Relaxed structures from a DFT study of these cases:
- BiAlO3 (R3c)
- perovskite BiAlO3; stress-free
- 4H hexagonal BiAlO3; stress-free
- defect-pyrochlore BiAlO3; stress-free

They can include metastable forms, forms that only their symmetry keeps from distorting, and reference structures, such as a clean host or a free molecule. Many lattices were held, and may come from another functional. Learned potentials proposed many of the starting structures, and made any amorphous part.

A crystal, started in the perovskite structure (BiAlO3), relaxed in PBEsol with the lattice free:
{"group": "R3c", "cell": {"a": 5.364, "c": 13.263}, "sites": [["Al", "6a", 0, 0, 0.2508], ["Bi", "6a", 0, 0, 0.4786], ["O", "18b", 0.0106, 0.4594, 0.0114]]}

A crystal, started in the perovskite structure (BiAlO3), relaxed in r2SCAN+rVV10 with the lattice free:
{"group": "R3c", "cell": {"a": 5.354, "c": 13.262}, "sites": [["Al", "6a", 0, 0, 0.2506], ["Bi", "6a", 0, 0, 0.477], ["O", "18b", 0.0107, 0.4655, 0.0119]]}

A crystal, started in the perovskite structure (BiAlO3), relaxed in LDA with the lattice free:
{"group": "R3c", "cell": {"a": 5.32, "c": 13.12}, "sites": [["Al", "6a", 0, 0, 0.2508], ["Bi", "6a", 0, 0, 0.48], ["O", "18b", 0.0105, 0.4595, 0.0109]]}

A crystal, started in the hexagonal perovskite structure (BiAlO3), relaxed in PBEsol with the lattice free:
{"group": "Cmc2_1", "cell": {"a": 5.663, "b": 9.341, "c": 9.582}, "sites": [["Al", "4a", 0, 0.2934, 0.0844], ["Al", "4a", 0, 0.3756, 0.393], ["Bi", "4a", 0, 0.0477, 0.4257], ["Bi", "4a", 0, 0.3553, 0.704], ["O", "4a", 0, 0.2275, 0.262], ["O", "4a", 0, 0.4806, 0.0385], ["O", "8b", 0.2316, 0.4724, 0.2892], ["O", "8b", 0.239, 0.2782, 0.506]]}

A crystal, started in the hexagonal perovskite structure (BiAlO3), loosely relaxed in r2SCAN+rVV10 with the lattice free:
{"group": "Cmc2_1", "cell": {"a": 5.654, "b": 9.306, "c": 9.53}, "sites": [["Al", "4a", 0, 0.2931, 0.0837], ["Al", "4a", 0, 0.3753, 0.3926], ["Bi", "4a", 0, 0.0464, 0.4267], ["Bi", "4a", 0, 0.3545, 0.7045], ["O", "4a", 0, 0.2277, 0.2615], ["O", "4a", 0, 0.4805, 0.0387], ["O", "8b", 0.2315, 0.4731, 0.2898], ["O", "8b", 0.24, 0.2787, 0.5053]]}

A crystal, started in the hexagonal perovskite structure (BiAlO3), loosely relaxed in LDA with the lattice free:
{"group": "Cmc2_1", "cell": {"a": 5.608, "b": 9.238, "c": 9.462}, "sites": [["Al", "4a", 0, 0.2956, 0.0855], ["Al", "4a", 0, 0.3728, 0.3929], ["Bi", "4a", 0, 0.0438, 0.4272], ["Bi", "4a", 0, 0.3537, 0.7059], ["O", "4a", 0, 0.224, 0.262], ["O", "4a", 0, 0.4829, 0.0375], ["O", "8b", 0.2314, 0.4698, 0.2877], ["O", "8b", 0.2385, 0.2758, 0.5059]]}

A crystal, started in the pyrochlore structure (BiAlO3), relaxed in PBEsol with the lattice free:
{"group": "Cc", "cell": {"a": 8.513, "b": 10.659, "c": 7.113, "beta": 125.21}, "sites": [["Al", "4a", 0.1092, 0.2684, 0.6639], ["Al", "4a", 0.4221, 0.0125, 0.7982], ["Bi", "4a", 0.1602, 0.3169, 0.1766], ["Bi", "4a", 0.4694, 0.4541, 0.8241], ["O", "4a", 0.0017, 0.3459, 0.7925], ["O", "4a", 0.0169, 0.1471, 0.1046], ["O", "4a", 0.1248, 0.3787, 0.4783], ["O", "4a", 0.1959, 0.1043, 0.6734], ["O", "4a", 0.3642, 0.3056, 0.9221], ["O", "4a", 0.4208, 0.0514, 0.5423]]}

A crystal, started in the pyrochlore structure (BiAlO3), loosely relaxed in r2SCAN+rVV10 with the lattice free:
{"group": "Cc", "cell": {"a": 8.488, "b": 10.614, "c": 7.096, "beta": 125.04}, "sites": [["Al", "4a", 0.1095, 0.2692, 0.6637], ["Al", "4a", 0.421, 0.0128, 0.7974], ["Bi", "4a", 0.1595, 0.3187, 0.1756], ["Bi", "4a", 0.4728, 0.4541, 0.8268], ["O", "4a", 0.0021, 0.3467, 0.7916], ["O", "4a", 0.0186, 0.1493, 0.1091], ["O", "4a", 0.123, 0.3792, 0.477], ["O", "4a", 0.1963, 0.1051, 0.6742], ["O", "4a", 0.3644, 0.3059, 0.9207], ["O", "4a", 0.4179, 0.0518, 0.54]]}

A crystal, started in the pyrochlore structure (BiAlO3), loosely relaxed in LDA with the lattice free:
{"group": "Cc", "cell": {"a": 8.342, "b": 10.588, "c": 7.044, "beta": 124.82}, "sites": [["Al", "4a", 0.1076, 0.2682, 0.6624], ["Al", "4a", 0.4209, 0.012, 0.7993], ["Bi", "4a", 0.164, 0.3174, 0.177], ["Bi", "4a", 0.4723, 0.455, 0.8239], ["O", "4a", 0.0205, 0.1471, 0.1042], ["O", "4a", 0.1262, 0.3792, 0.4784], ["O", "4a", 0.1937, 0.1036, 0.6766], ["O", "4a", 0.3629, 0.3053, 0.9198], ["O", "4a", 0.4192, 0.0514, 0.5433], ["O", "4a", 0.4979, 0.1549, 0.291]]}
